Relaxed point defects in Ag2ZnGeSe4 (I-4)

Each is one defect in a periodic cell, named by the atoms that it adds and removes. Nearby atoms may have rearranged, and its site needn't be the most stable one. Unless it was free, the lattice is the bulk crystal's, which may come from another functional.

Se in place of one Zn atom (Ag12Ge6Se25Zn5, charge +1, atomic moments summing to 0.7 μB), relaxed in r2SCAN+rVV10:
48
Lattice="-8.9703 2.9901 -5.4594 -2.9901 8.9703 5.4594 2.9901 8.9703 -5.4594" pbc="T T T"
Ag -6.104 9.03 -8.237
Se -4.42 13.477 -7.143
Se -1.569 10.71 -6.864
Se -7.473 10.753 -6.857
Se -4.524 7.375 -6.846
Se -7.567 16.633 -6.808
Ag -8.878 9.032 -5.568
Zn -5.961 5.979 -5.453
Ag -2.94 8.954 -5.532
Ag -2.977 14.857 -5.466
Zn -5.999 17.931 -5.459
Ag -8.944 14.888 -5.44
Se -5.498 12.305 -5.039
Se -4.61 4.406 -4.198
Se 1.25 10.353 -4.184
Se -7.313 7.498 -4.113
Se -1.356 7.484 -4.084
Se -1.329 13.441 -4.069
Se -4.687 16.362 -4.128
Se -7.303 19.458 -4.101
Se -4.514 10.249 -3.862
Se -7.365 13.498 -3.895
Ag -9.204 6.074 -2.922
Ge -5.959 3.005 -2.839
Ag -3.036 5.937 -2.755
Ag -3.071 17.937 -2.757
Ge -0.028 8.942 -2.749
Ag -9.15 11.862 -2.664
Ge -0.049 14.931 -2.727
Ge -6.031 8.842 -2.646
Ag -2.953 11.992 -2.604
Ge -5.987 15.05 -2.643
Se -1.439 4.327 -1.378
Se -7.451 10.252 -1.383
Se -10.519 13.672 -1.367
Se -1.489 16.271 -1.405
Se -4.518 7.601 -1.319
Se -1.439 10.248 -1.342
Se -4.553 13.69 -1.341
Ag -5.901 11.872 -0.061
Zn -2.984 3.012 -0.03
Zn -2.978 8.946 0.031
Zn -2.979 14.974 0.017
Se -1.698 7.337 1.331
Se -1.678 13.387 1.343
Se -4.295 10.47 1.401
Ge -3.007 11.967 2.725
Ag -2.961 8.93 5.403

Se in place of one Ge atom (Ag12Ge5Se25Zn6, charge +2), relaxed in r2SCAN+rVV10:
48
Lattice="-8.9703 2.9901 -5.4594 -2.9901 8.9703 5.4594 2.9901 8.9703 -5.4594" pbc="T T T"
Ag -6.105 9.007 -8.198
Ge -2.992 11.926 -8.18
Se -4.438 13.296 -6.868
Se -4.596 7.342 -6.774
Se -1.551 10.614 -6.819
Se -7.552 10.665 -6.758
Se -7.548 16.641 -6.806
Ag -2.996 8.879 -5.478
Zn -5.91 11.958 -5.491
Ag -8.96 20.889 -5.458
Zn -6.017 5.918 -5.363
Zn 0.012 11.906 -5.448
Ag -8.859 14.843 -5.418
Se -4.526 16.451 -4.326
Se -4.651 4.389 -4.082
Se -7.304 7.523 -4.06
Se -4.641 10.404 -4.105
Se 1.328 10.393 -4.067
Se -1.303 13.471 -4.09
Se -7.307 19.439 -4.056
Se -1.329 7.487 -4.032
Se -7.274 13.413 -3.997
Ag -2.951 11.905 -2.774
Ag -9.02 6.024 -2.74
Ag -3.047 5.978 -2.717
Ge -5.995 9.012 -2.74
Ge -0.002 8.969 -2.705
Ag -9.078 11.936 -2.695
Se -5.961 15.029 -2.712
Ge -0.04 14.953 -2.711
Se -1.494 4.294 -1.384
Se -4.506 7.713 -1.394
Se -7.408 10.351 -1.385
Se -4.46 13.634 -1.394
Se -1.499 16.306 -1.407
Se -1.44 10.29 -1.338
Se -10.54 13.652 -1.338
Ag -5.846 5.967 -0.077
Zn -8.982 9.045 -0.05
Ag -0.02 5.925 -0.011
Zn -2.972 8.972 0.045
Ag -5.874 11.984 -0.021
Zn -2.95 14.998 0.046
Se -1.667 13.363 1.327
Se -1.692 7.388 1.371
Se -4.292 10.515 1.384
Ag -6.043 8.995 2.618
Ge -2.997 11.983 2.757

Ag in place of one Se atom (Ag13Ge6Se23Zn6, charge +1), relaxed in r2SCAN+rVV10:
48
Lattice="-8.9703 2.9901 -5.4594 -2.9901 8.9703 5.4594 2.9901 8.9703 -5.4594" pbc="T T T"
Ag -5.926 8.942 -8.253
Ge -3.129 12.141 -7.997
Se -4.417 7.259 -6.859
Se -7.526 10.581 -6.881
Se -1.546 10.674 -6.897
Se -7.555 16.706 -6.765
Ag -4.625 13.6 -6.536
Zn -5.906 5.901 -5.481
Ag -2.93 8.965 -5.54
Ag -8.928 8.865 -5.428
Zn -6.213 11.734 -5.266
Se -7.282 13.564 -4.194
Se -4.759 16.329 -4.241
Se -4.692 4.364 -4.087
Se -7.225 7.433 -4.073
Se -1.31 7.52 -4.093
Se -4.646 10.371 -4.111
Se 1.373 10.374 -4.082
Se -1.262 13.408 -4.075
Se -7.257 19.537 -3.983
Ag -9.185 6.231 -2.914
Ag -2.982 5.882 -2.841
Ag -8.95 11.995 -2.817
Ag -3.112 17.875 -2.848
Ge -5.978 8.944 -2.713
Ge -0.004 8.966 -2.731
Ag -3.018 11.93 -2.732
Ge -5.955 14.916 -2.719
Se -4.437 7.651 -1.452
Se -1.446 4.272 -1.389
Se -7.419 10.31 -1.408
Se -1.447 10.27 -1.38
Se -10.484 13.623 -1.401
Se -4.507 13.626 -1.37
Se -1.48 16.303 -1.424
Zn -2.952 2.904 -0.054
Zn -2.958 8.954 0.009
Zn -9.001 9.118 -0.005
Ag -11.887 11.901 -0.018
Ag -5.943 11.926 0.024
Ag -0.096 12.007 -0.027
Zn -2.971 14.984 -0.012
Ag -5.689 6.24 0.28
Se -1.652 7.391 1.345
Se -4.286 10.458 1.383
Se -1.704 13.437 1.386
Ge -3.009 5.997 2.716
Ge -2.984 11.938 2.722

Ag in place of one Se atom (Ag13Ge6Se23Zn6, charge -1), relaxed in r2SCAN+rVV10:
48
Lattice="-8.9703 2.9901 -5.4594 -2.9901 8.9703 5.4594 2.9901 8.9703 -5.4594" pbc="T T T"
Ag -6.035 9.073 -8.177
Ag -6.095 14.33 -7.542
Se -1.303 10.504 -7.005
Se -7.442 16.635 -6.959
Se -7.647 10.697 -6.762
Se -4.429 7.431 -6.749
Ag -4.013 13.284 -6.218
Zn -6.319 12.503 -5.625
Ag -8.922 15.037 -5.531
Zn -5.911 6.031 -5.398
Ag -8.789 8.759 -5.365
Ag -2.987 9.325 -5.41
Se -4.494 4.361 -4.357
Se -5.039 10.511 -4.337
Se -1.41 7.562 -4.185
Se -1.324 13.398 -4.181
Se -4.905 16.369 -4.216
Se 1.354 10.386 -4.034
Se -7.227 19.576 -3.945
Se -7.362 7.236 -3.823
Se -7.633 13.521 -3.821
Ag -3.131 11.701 -3.045
Ag -3.024 5.893 -2.861
Ge -6.046 8.942 -2.804
Ge -0.061 8.929 -2.781
Ge -0.022 14.884 -2.796
Ge -6.136 14.977 -2.699
Ge -5.771 3.19 -2.623
Ag -9.211 11.764 -2.565
Se -4.439 13.694 -1.619
Se -4.44 7.701 -1.487
Se -1.464 10.354 -1.463
Se -1.439 4.319 -1.408
Se -1.412 16.238 -1.398
Se -7.398 10.257 -1.336
Se -10.526 13.714 -1.319
Ag -5.706 11.923 -0.215
Zn -2.906 2.87 -0.106
Zn -2.907 8.991 -0.066
Zn -3.057 14.976 -0.057
Zn -9.128 9.127 -0.026
Ag -11.885 11.912 0.018
Ag -5.668 6.482 0.429
Se -1.682 7.322 1.262
Se -1.704 13.474 1.34
Se -4.239 10.459 1.353
Ag -5.962 8.709 2.508
Ge -2.972 11.972 2.708

Ag in place of one Se atom (Ag13Ge6Se23Zn6, charge -3), relaxed in r2SCAN+rVV10:
48
Lattice="-8.9703 2.9901 -5.4594 -2.9901 8.9703 5.4594 2.9901 8.9703 -5.4594" pbc="T T T"
Ag -6.007 9.081 -8.227
Ag -5.872 14.333 -7.554
Se -1.293 10.408 -7.283
Se -7.271 16.559 -6.905
Se -4.415 7.463 -6.756
Se -7.66 10.711 -6.818
Ag -3.947 13.111 -6.169
Zn -0.179 11.805 -5.696
Zn -6.316 12.536 -5.694
Ag -2.968 9.478 -5.526
Ag -8.896 15.159 -5.473
Zn -6.108 18.032 -5.473
Zn -5.888 6.047 -5.423
Ag -9.003 3.25 -5.261
Ag -8.86 8.812 -5.305
Se -1.904 13.111 -4.631
Se -4.468 4.352 -4.447
Se -5.102 10.462 -4.339
Se -1.473 7.664 -4.158
Se -4.846 16.448 -4.054
Se -7.292 19.58 -4.104
Se 1.184 10.611 -3.967
Se -7.363 7.21 -3.856
Se -7.594 13.53 -3.812
Ag -3.015 5.848 -2.875
Ag -3.212 11.574 -2.934
Ge -5.842 3.142 -2.757
Ge -6.033 8.895 -2.789
Ge -0.092 9.009 -2.76
Ge -0.131 14.636 -2.815
Ag -2.719 17.462 -2.839
Ge -6.094 14.979 -2.673
Ag -9.103 11.723 -2.527
Se -4.364 13.762 -1.576
Se -4.379 7.715 -1.48
Se -1.479 4.287 -1.355
Se -1.458 10.413 -1.378
Se -7.319 10.218 -1.27
Se -10.494 13.722 -1.343
Se -1.216 16.26 -1.149
Ag -5.582 11.916 -0.249
Zn -2.813 8.961 0.022
Zn -3.028 15.159 -0.035
Ag -5.753 6.529 0.326
Se -1.662 7.357 1.37
Se -4.219 10.438 1.389
Se -1.771 13.504 1.362
Ge -2.989 11.982 2.736

Ag in place of one Se atom (Ag13Ge6Se23Zn6, charge -2, atomic moments summing to 0.7 μB), relaxed in r2SCAN+rVV10:
48
Lattice="-8.9703 2.9901 -5.4594 -2.9901 8.9703 5.4594 2.9901 8.9703 -5.4594" pbc="T T T"
Ag -5.97 12.1 -10.764
Ag -6.034 9.052 -8.165
Ag -5.691 14.36 -7.535
Se -1.3 10.394 -7.094
Se -7.357 16.532 -6.991
Se -7.65 10.735 -6.781
Se -4.436 7.392 -6.736
Ag -3.827 13.123 -5.965
Zn -6.275 12.553 -5.734
Zn -0.016 11.782 -5.623
Zn -6.198 18.024 -5.52
Zn -5.944 6.002 -5.409
Ag -2.998 9.331 -5.426
Ag -8.862 8.818 -5.337
Se -1.563 13.339 -4.499
Se -5.101 10.465 -4.37
Se -4.555 4.367 -4.286
Se -1.425 7.592 -4.145
Se -4.909 16.437 -4.114
Se -7.287 19.541 -4.013
Se -7.385 7.239 -3.85
Se 1.316 10.551 -3.93
Se -7.585 13.523 -3.878
Ag -3.148 11.694 -3.191
Ag -2.839 17.578 -2.91
Ag -2.991 5.859 -2.842
Ge -6.057 8.934 -2.79
Ge -0.068 8.995 -2.773
Ge -0.091 14.808 -2.807
Ge -6.111 14.952 -2.686
Ge -5.858 3.087 -2.604
Ag -9.103 11.741 -2.617
Se -4.421 13.677 -1.588
Se -4.4 7.743 -1.518
Se -1.5 10.424 -1.485
Se -1.44 4.271 -1.375
Se -10.497 13.667 -1.362
Se -7.391 10.225 -1.284
Se -1.345 16.28 -1.242
Ag -5.763 11.969 -0.161
Zn -2.866 9.029 -0.052
Ag 0.032 12.097 -0.065
Zn -3.053 15.04 -0.051
Ag -5.751 6.617 0.332
Se -1.694 7.379 1.283
Se -4.248 10.471 1.352
Se -1.727 13.481 1.356
Ge -2.968 11.959 2.715

Ag in place of one Zn atom (Ag13Ge6Se24Zn5, charge -1), relaxed in r2SCAN+rVV10:
48
Lattice="-8.9703 2.9901 -5.4594 -2.9901 8.9703 5.4594 2.9901 8.9703 -5.4594" pbc="T T T"
Ag -5.974 11.943 -10.9
Ag -5.998 8.942 -8.294
Se -7.587 10.54 -6.943
Se -1.543 10.684 -6.87
Se -4.384 13.343 -6.938
Se -4.468 7.376 -6.813
Se -7.499 16.639 -6.83
Zn -5.965 6.018 -5.46
Ag -3.007 9.05 -5.46
Ag -6.003 11.945 -5.485
Ag -8.942 14.981 -5.451
Zn -0.019 11.938 -5.447
Ag -2.995 14.902 -5.419
Se -4.609 4.433 -4.196
Se -7.261 7.546 -4.086
Se -1.374 7.528 -4.141
Se 1.277 10.396 -4.084
Se -4.692 16.383 -4.083
Se -7.254 19.493 -4.092
Se -4.601 10.404 -3.952
Se -7.373 13.55 -3.99
Se -1.3 13.478 -4.047
Ge -5.949 3.068 -2.775
Ag -8.987 5.993 -2.803
Ag -3.019 5.98 -2.767
Ge -5.903 8.941 -2.697
Ge -0.027 8.904 -2.745
Ag -8.992 11.965 -2.665
Ge 0.003 14.948 -2.705
Ge -6.059 14.988 -2.71
Ag -3.027 17.922 -2.741
Ag -2.943 11.951 -2.646
Se -1.499 4.289 -1.379
Se -7.412 10.239 -1.382
Se -4.544 13.689 -1.404
Se -1.461 16.256 -1.362
Se -4.507 7.605 -1.303
Se -1.404 10.241 -1.332
Se -10.539 13.68 -1.342
Ag -5.904 11.913 -0.076
Ag -0.033 5.961 -0.008
Zn -8.947 8.98 0.013
Zn -2.963 8.955 0.01
Zn -3.034 14.969 -0.002
Se -1.744 13.389 1.329
Se -1.667 7.428 1.412
Se -4.302 10.471 1.387
Ge -3.02 11.96 2.733

Zn in place of one Se atom (Ag12Ge6Se23Zn7, charge +2), loosely relaxed in r2SCAN+rVV10:
48
Lattice="-8.9703 2.9901 -5.4594 -2.9901 8.9703 5.4594 2.9901 8.9703 -5.4594" pbc="T T T"
Ag -5.954 8.987 -8.223
Se -7.5 10.645 -6.856
Se -1.477 10.659 -6.876
Se -4.409 7.332 -6.837
Zn -4.518 13.484 -6.755
Se -7.575 16.628 -6.815
Zn -5.915 5.938 -5.547
Ag -2.94 9.042 -5.494
Ag -8.878 8.902 -5.426
Ag -8.914 20.888 -5.425
Zn -6.242 11.862 -5.231
Se -4.591 4.402 -4.186
Se -4.749 16.38 -4.176
Se -7.235 7.404 -4.066
Se -1.321 7.551 -4.089
Se -4.691 10.416 -4.109
Se 1.357 10.396 -4.057
Se -1.339 13.406 -4.093
Se -7.38 13.58 -4.07
Se -7.228 19.49 -4.044
Ge -5.893 3.031 -2.759
Ag -2.988 5.94 -2.818
Ag -9.06 6.099 -2.814
Ge -0.045 14.938 -2.767
Ag -3.046 17.841 -2.791
Ge -5.978 8.934 -2.725
Ge -0.026 8.986 -2.706
Ag -3.038 11.917 -2.698
Ag -9.035 11.95 -2.748
Ge -5.982 14.949 -2.699
Se -1.437 4.328 -1.384
Se -4.488 7.628 -1.413
Se -7.427 10.291 -1.414
Se -10.523 13.634 -1.377
Se -4.499 13.668 -1.373
Se -1.442 16.278 -1.378
Se -1.474 10.271 -1.346
Zn -9.003 9.018 -0.093
Ag -5.869 11.906 -0.076
Zn -2.917 2.983 -0.028
Zn -2.983 8.941 0.03
Ag -0.115 12.008 0
Zn -2.974 14.997 0.019
Ag -5.877 6.115 0.157
Se -1.674 7.365 1.341
Se -4.31 10.468 1.404
Se -1.707 13.452 1.408
Ge -3 11.959 2.731

Zn in place of one Se atom (Ag12Ge6Se23Zn7, charge -2), relaxed in r2SCAN+rVV10:
48
Lattice="-8.9703 2.9901 -5.4594 -2.9901 8.9703 5.4594 2.9901 8.9703 -5.4594" pbc="T T T"
Ag -6.07 12.175 -10.728
Ag -5.975 9.069 -8.175
Ag -5.828 14.394 -7.431
Se -1.278 10.363 -7.216
Se -7.306 16.567 -6.859
Se -7.583 10.739 -6.766
Se -4.433 7.382 -6.736
Zn -3.911 13.063 -6.329
Zn -0.199 11.827 -5.645
Zn -6.199 12.481 -5.639
Ag -2.934 9.284 -5.512
Zn -5.912 5.992 -5.383
Ag -8.882 15.098 -5.421
Ag -8.848 8.817 -5.301
Se -2.104 13.077 -4.729
Se -4.484 4.327 -4.335
Se -4.966 10.43 -4.294
Se -1.385 7.614 -4.102
Se -7.284 19.584 -4.089
Se -4.837 16.47 -4.031
Se 1.223 10.637 -3.923
Se -7.351 7.225 -3.827
Se -7.497 13.491 -3.834
Ge -0.117 14.574 -2.858
Ag -2.975 5.854 -2.828
Ge -6.015 8.913 -2.781
Ag -3.19 11.642 -2.77
Ag -2.682 17.456 -2.834
Ge -5.794 3.028 -2.742
Ge -0.041 9.017 -2.724
Ge -6.055 14.967 -2.658
Ag -9.105 11.76 -2.559
Se -4.377 7.717 -1.479
Se -4.38 13.752 -1.483
Se -1.473 4.267 -1.307
Se -7.322 10.243 -1.294
Se -1.435 10.372 -1.327
Se -10.494 13.677 -1.311
Se -1.174 16.183 -1.2
Ag -5.616 11.895 -0.178
Zn -9.073 9.077 -0.021
Zn -2.953 15.116 0.007
Zn -2.819 8.935 0.054
Ag -5.804 6.533 0.277
Se -1.662 7.316 1.391
Se -4.205 10.432 1.417
Se -1.724 13.474 1.419
Ge -2.978 11.965 2.777

Zn in place of one Se atom (Ag12Ge6Se23Zn7, charge -4), relaxed in r2SCAN+rVV10:
48
Lattice="-8.9703 2.9901 -5.4594 -2.9901 8.9703 5.4594 2.9901 8.9703 -5.4594" pbc="T T T"
Ag -6.016 9.105 -8.075
Ag -5.478 14.631 -7.376
Se -1.133 10.414 -7.317
Se -7.645 10.88 -6.816
Se -7.335 16.519 -6.763
Se -4.513 7.337 -6.67
Zn -3.871 12.905 -6.235
Zn -6.276 12.742 -5.829
Ag -2.842 9.251 -5.713
Zn -0.186 11.867 -5.664
Zn -6.125 18.007 -5.363
Zn -6.049 5.971 -5.315
Ag -8.795 8.881 -5.325
Ag 2.828 9.209 -5.26
Se -4.752 10.898 -4.984
Se -1.882 13.352 -4.783
Se -4.549 4.385 -4.254
Se -1.454 7.589 -4.163
Se -7.35 19.599 -4.04
Se 1.177 10.699 -3.933
Se -7.554 13.52 -3.891
Se -7.394 7.264 -3.813
Se -4.862 16.582 -3.763
Ag -3.108 11.688 -3.091
Ge -5.802 9.041 -2.894
Ge -0.127 9.061 -2.813
Ge -0.057 14.561 -2.843
Ge -5.814 2.997 -2.686
Ag -3.03 5.912 -2.718
Ge -6.135 14.952 -2.629
Ag -8.985 11.722 -2.474
Se -4.457 13.641 -1.529
Se -1.614 10.333 -1.433
Se -1.418 4.29 -1.335
Se -4.492 7.549 -1.285
Se -10.513 13.622 -1.35
Se -7.379 10.099 -1.23
Se -1.198 16.123 -1.157
Ag -5.838 11.885 -0.177
Ag -0.094 12.047 -0.055
Zn -3.053 15.046 -0.056
Ag -6.435 6.435 -0.021
Zn -2.876 8.78 0.01
Se -4.15 10.502 1.288
Se -1.602 7.348 1.446
Se -1.727 13.512 1.43
Ag -5.438 8.556 2.578
Ge -2.965 11.962 2.753

Zn in place of one Se atom (Ag12Ge6Se23Zn7, charge +1, atomic moments summing to 0.7 μB), relaxed in r2SCAN+rVV10:
48
Lattice="-8.9703 2.9901 -5.4594 -2.9901 8.9703 5.4594 2.9901 8.9703 -5.4594" pbc="T T T"
Ag -5.977 9.005 -8.245
Se -1.474 10.667 -6.89
Se -4.424 7.366 -6.825
Se -7.487 10.671 -6.813
Se -7.577 16.639 -6.821
Zn -4.541 13.423 -6.722
Zn -5.877 5.951 -5.495
Ag -2.921 9.048 -5.484
Ag -8.859 8.879 -5.448
Zn -6.189 12.04 -5.293
Se -4.542 4.381 -4.235
Se -4.739 10.429 -4.162
Se -4.76 16.376 -4.167
Se -1.312 7.549 -4.081
Se 1.377 10.38 -4.057
Se -1.334 13.405 -4.109
Se -7.243 7.394 -4.037
Se -7.224 19.502 -4.035
Se -7.451 13.545 -3.948
Ag -2.994 5.929 -2.823
Ag -9.05 6.058 -2.763
Ag -3.05 11.878 -2.754
Ge -0.052 14.928 -2.77
Ag -3.051 17.876 -2.807
Ge -5.915 3.113 -2.732
Ge -5.985 8.955 -2.736
Ge 0.001 8.972 -2.699
Ag -9.112 11.89 -2.668
Ge -6.014 14.967 -2.693
Se -1.449 4.315 -1.385
Se -4.492 7.636 -1.423
Se -7.43 10.27 -1.392
Se -1.464 10.275 -1.363
Se -4.488 13.677 -1.42
Se -1.459 16.278 -1.408
Se -10.522 13.673 -1.34
Ag -5.821 11.877 -0.109
Zn -2.925 2.944 -0.024
Zn -2.965 8.936 0.012
Zn -9.027 9.024 -0.046
Ag -11.893 11.89 -0.004
Ag -0.064 11.983 0.01
Zn -2.991 14.996 0.001
Ag -5.891 6.105 0.138
Se -1.673 7.341 1.322
Se -4.273 10.461 1.396
Se -1.706 13.451 1.383
Ge -2.989 11.967 2.732

Zn in place of one Se atom (Ag12Ge6Se23Zn7, charge -3, atomic moments summing to 0.7 μB), relaxed in r2SCAN+rVV10:
48
Lattice="-8.9703 2.9901 -5.4594 -2.9901 8.9703 5.4594 2.9901 8.9703 -5.4594" pbc="T T T"
Ag -5.992 9.076 -8.14
Ge -2.859 11.876 -8.108
Se -1.173 10.343 -7.256
Ag -5.495 14.591 -7.304
Se -7.616 10.83 -6.829
Se -7.307 16.522 -6.834
Se -4.496 7.349 -6.688
Zn -3.875 12.887 -6.193
Zn -0.169 11.822 -5.657
Zn -6.254 12.626 -5.745
Ag -2.935 9.307 -5.626
Zn -6.085 18.007 -5.453
Zn -6.027 5.961 -5.354
Ag -8.841 8.886 -5.354
Ag 2.851 9.199 -5.279
Se -1.914 13.283 -4.782
Se -4.896 10.729 -4.625
Se -4.611 4.379 -4.175
Se -1.429 7.62 -4.169
Se -7.324 19.563 -4.098
Se 1.222 10.687 -3.924
Se -7.558 13.556 -3.906
Se -4.842 16.558 -3.861
Se -7.417 7.256 -3.848
Ag -3.113 11.759 -2.973
Ge -5.921 8.997 -2.901
Ge -0.066 14.575 -2.877
Ag -2.969 5.905 -2.77
Ge -0.087 9.058 -2.807
Ge -6.117 14.972 -2.653
Ag -9.014 11.747 -2.568
Se -4.47 13.682 -1.499
Se -4.442 7.645 -1.409
Se -1.537 10.365 -1.421
Se -10.511 13.628 -1.364
Se -1.446 4.268 -1.339
Se -7.348 10.196 -1.288
Se -1.172 16.131 -1.186
Ag -5.857 11.969 -0.089
Zn -3.029 15.088 -0.068
Ag -6.26 6.469 -0.023
Zn -2.866 8.879 -0.004
Ag -0.064 12.122 -0.048
Se -4.194 10.501 1.304
Se -1.642 7.361 1.393
Se -1.75 13.517 1.415
Ag -5.483 8.525 2.568
Ge -2.975 11.962 2.744

Zn in place of one Ag atom (Ag11Ge6Se24Zn7, charge +1), relaxed in r2SCAN+rVV10:
48
Lattice="-8.9703 2.9901 -5.4594 -2.9901 8.9703 5.4594 2.9901 8.9703 -5.4594" pbc="T T T"
Ag -5.986 8.963 -8.222
Ag -6.019 14.923 -8.237
Se -1.597 10.655 -6.852
Se -4.497 7.262 -6.835
Se -7.491 10.644 -6.833
Se -4.466 13.311 -6.806
Se -7.507 16.626 -6.84
Ag -3.019 8.935 -5.477
Ag -8.952 8.954 -5.48
Ag -8.937 14.92 -5.472
Zn -5.993 5.953 -5.416
Zn -5.978 11.966 -5.426
Ag -2.993 14.976 -5.414
Se 1.356 10.345 -4.189
Se -4.659 4.415 -4.102
Se -7.302 7.507 -4.077
Se -1.309 7.508 -4.101
Se -4.674 10.406 -4.086
Se -7.289 13.492 -4.053
Se -1.29 13.512 -4.054
Se -4.704 16.453 -4.062
Se -7.382 19.566 -4.145
Ag -3.023 5.998 -2.755
Ag -3.021 11.962 -2.755
Ge -6.016 3.051 -2.717
Ge 0.021 8.921 -2.738
Ge -5.989 8.968 -2.723
Ag -8.993 11.984 -2.709
Ge -5.984 14.966 -2.712
Ag -2.983 17.935 -2.715
Se -1.474 4.306 -1.393
Se -4.537 7.661 -1.37
Se -7.435 10.292 -1.37
Se -1.411 10.29 -1.435
Se -4.486 13.686 -1.375
Se -10.605 13.57 -1.294
Se -1.372 16.312 -1.3
Zn -2.952 8.972 -0.059
Zn -3.016 3.005 -0.042
Zn -8.992 9 -0.019
Ag -5.927 11.967 -0.043
Zn -0.014 17.933 -0.003
Zn -2.954 14.941 0.062
Se -1.646 7.452 1.346
Se -4.304 10.464 1.346
Se -1.668 13.343 1.397
Ge -2.928 6.005 2.719
Ge -3.05 11.928 2.725

Zn in place of one Ge atom (Ag12Ge5Se24Zn7, charge -2), relaxed in r2SCAN+rVV10:
48
Lattice="-8.9703 2.9901 -5.4594 -2.9901 8.9703 5.4594 2.9901 8.9703 -5.4594" pbc="T T T"
Ge -2.997 11.963 -8.168
Ag -5.897 8.927 -8.14
Ag -6.03 14.913 -8.093
Se -7.507 10.618 -6.888
Se -4.459 7.292 -6.766
Se -1.528 10.66 -6.814
Se -4.447 13.228 -6.777
Se -7.528 16.682 -6.793
Ag -8.947 8.966 -5.467
Ag -3.006 8.959 -5.459
Ag -8.961 20.885 -5.469
Zn -5.978 6.082 -5.444
Zn -6.091 11.971 -5.413
Se -4.708 4.428 -4.106
Se -1.266 7.495 -4.15
Se -4.697 10.435 -4.097
Se 1.317 10.409 -4.082
Se -7.322 13.493 -4.109
Se -1.298 13.5 -4.099
Se -4.66 16.417 -4.103
Se -7.264 19.468 -4.084
Se -7.346 7.507 -3.997
Ag -2.985 5.967 -2.825
Ag -8.997 12.016 -2.82
Ag -3.038 17.918 -2.781
Ge -0.01 8.934 -2.745
Ge -5.996 9.009 -2.724
Ag -3.029 12.004 -2.712
Zn -5.992 14.951 -2.71
Ge -0.003 14.956 -2.721
Se -1.446 4.296 -1.399
Se -4.514 7.665 -1.423
Se -7.442 10.341 -1.398
Se -1.48 10.26 -1.432
Se -4.51 13.609 -1.351
Se -1.473 16.238 -1.37
Se -10.506 13.651 -1.322
Zn -2.97 3 0.006
Ag -5.994 6.013 -0.002
Zn -8.861 8.971 0.031
Zn -3 8.973 -0.021
Ag 0.012 11.912 -0.042
Ag -5.93 11.961 0.02
Zn -2.985 14.817 -0.028
Se -1.69 7.433 1.357
Se -4.277 10.475 1.419
Se -1.621 13.392 1.404
Ge -2.947 11.948 2.733

Zn in place of one Ge atom (Ag12Ge5Se24Zn7, charge -1, atomic moments summing to 0.8 μB), relaxed in r2SCAN+rVV10:
48
Lattice="-8.9703 2.9901 -5.4594 -2.9901 8.9703 5.4594 2.9901 8.9703 -5.4594" pbc="T T T"
Ge -3 11.971 -8.166
Ag -5.898 8.929 -8.133
Ag -6.038 14.916 -8.095
Se -7.523 10.613 -6.895
Se -4.45 7.297 -6.773
Se -1.527 10.657 -6.828
Se -4.444 13.244 -6.78
Se -7.532 16.674 -6.778
Ag -8.953 8.968 -5.46
Ag -2.998 8.967 -5.451
Ag -8.947 20.883 -5.461
Zn -5.988 6.081 -5.447
Zn -6.077 11.954 -5.448
Se -4.71 4.433 -4.112
Se -1.277 7.492 -4.143
Se -4.703 10.434 -4.099
Se 1.318 10.411 -4.09
Se -7.314 13.479 -4.122
Se -1.305 13.495 -4.099
Se -4.645 16.431 -4.093
Se -7.267 19.458 -4.075
Se -7.355 7.505 -4.003
Ag -2.994 5.969 -2.812
Ge -0.011 8.943 -2.756
Ag -8.978 12.008 -2.814
Ge -5.995 8.992 -2.731
Ag -3.031 11.994 -2.723
Ge -0.006 14.945 -2.723
Zn -5.993 14.955 -2.736
Se -1.453 4.306 -1.393
Se -4.519 7.664 -1.415
Se -7.438 10.343 -1.405
Se -1.477 10.26 -1.418
Se -1.464 16.246 -1.369
Se -10.503 13.644 -1.336
Se -4.516 13.607 -1.343
Zn -2.974 2.996 0.001
Ag -5.99 6.016 0.009
Zn -8.869 8.978 0.023
Zn -2.998 8.962 -0.017
Ag 0.003 11.907 -0.029
Ag -5.932 11.953 0.032
Zn -2.98 14.842 -0.035
Se -1.688 7.429 1.374
Se -4.278 10.485 1.406
Se -1.616 13.394 1.414
Ag -5.996 8.947 2.687
Ge -2.966 11.956 2.746

Ge in place of one Se atom (Ag12Ge7Se23Zn6, charge -2), relaxed in r2SCAN+rVV10:
48
Lattice="-8.9703 2.9901 -5.4594 -2.9901 8.9703 5.4594 2.9901 8.9703 -5.4594" pbc="T T T"
Ag -5.994 9.036 -8.211
Ge -3.12 12.105 -8.068
Se -1.526 10.636 -6.95
Se -4.447 7.324 -6.818
Se -7.584 10.66 -6.81
Ge -4.549 13.462 -6.757
Se -7.476 16.613 -6.811
Ag -2.987 9.075 -5.469
Zn -0.101 11.901 -5.488
Zn -5.983 12.073 -5.538
Zn -5.907 5.961 -5.417
Ag -8.928 14.942 -5.434
Zn -5.954 17.899 -5.403
Ag -8.903 20.874 -5.425
Se -1.368 13.545 -4.192
Se -4.635 4.369 -4.132
Se -7.261 7.511 -4.113
Se -1.349 7.534 -4.093
Se 1.301 10.425 -4.131
Se -4.759 10.465 -4.141
Se -7.224 19.446 -4.073
Se -7.354 13.461 -3.977
Se -4.637 16.387 -4.019
Ag -3.008 11.957 -2.871
Ag -3.021 5.932 -2.784
Ge 0.002 8.981 -2.757
Ag -8.95 5.966 -2.723
Ge -5.93 8.947 -2.74
Ge -0.006 14.886 -2.713
Ge -6.003 14.955 -2.708
Ag -9.019 11.891 -2.646
Se -1.492 4.255 -1.38
Se -4.466 7.648 -1.365
Se -7.409 10.209 -1.353
Se -1.444 10.333 -1.425
Se -4.51 13.637 -1.393
Se -1.448 16.256 -1.352
Se -10.508 13.667 -1.333
Ag -6.033 5.99 -0.083
Ag -0.025 5.921 -0.014
Zn -2.9 8.955 -0.032
Ag -5.926 11.906 -0.035
Zn -3.016 14.976 -0.001
Se -4.227 10.482 1.348
Se -1.661 7.41 1.387
Se -1.688 13.429 1.376
Ag -5.91 8.975 2.716
Ge -2.979 11.961 2.743
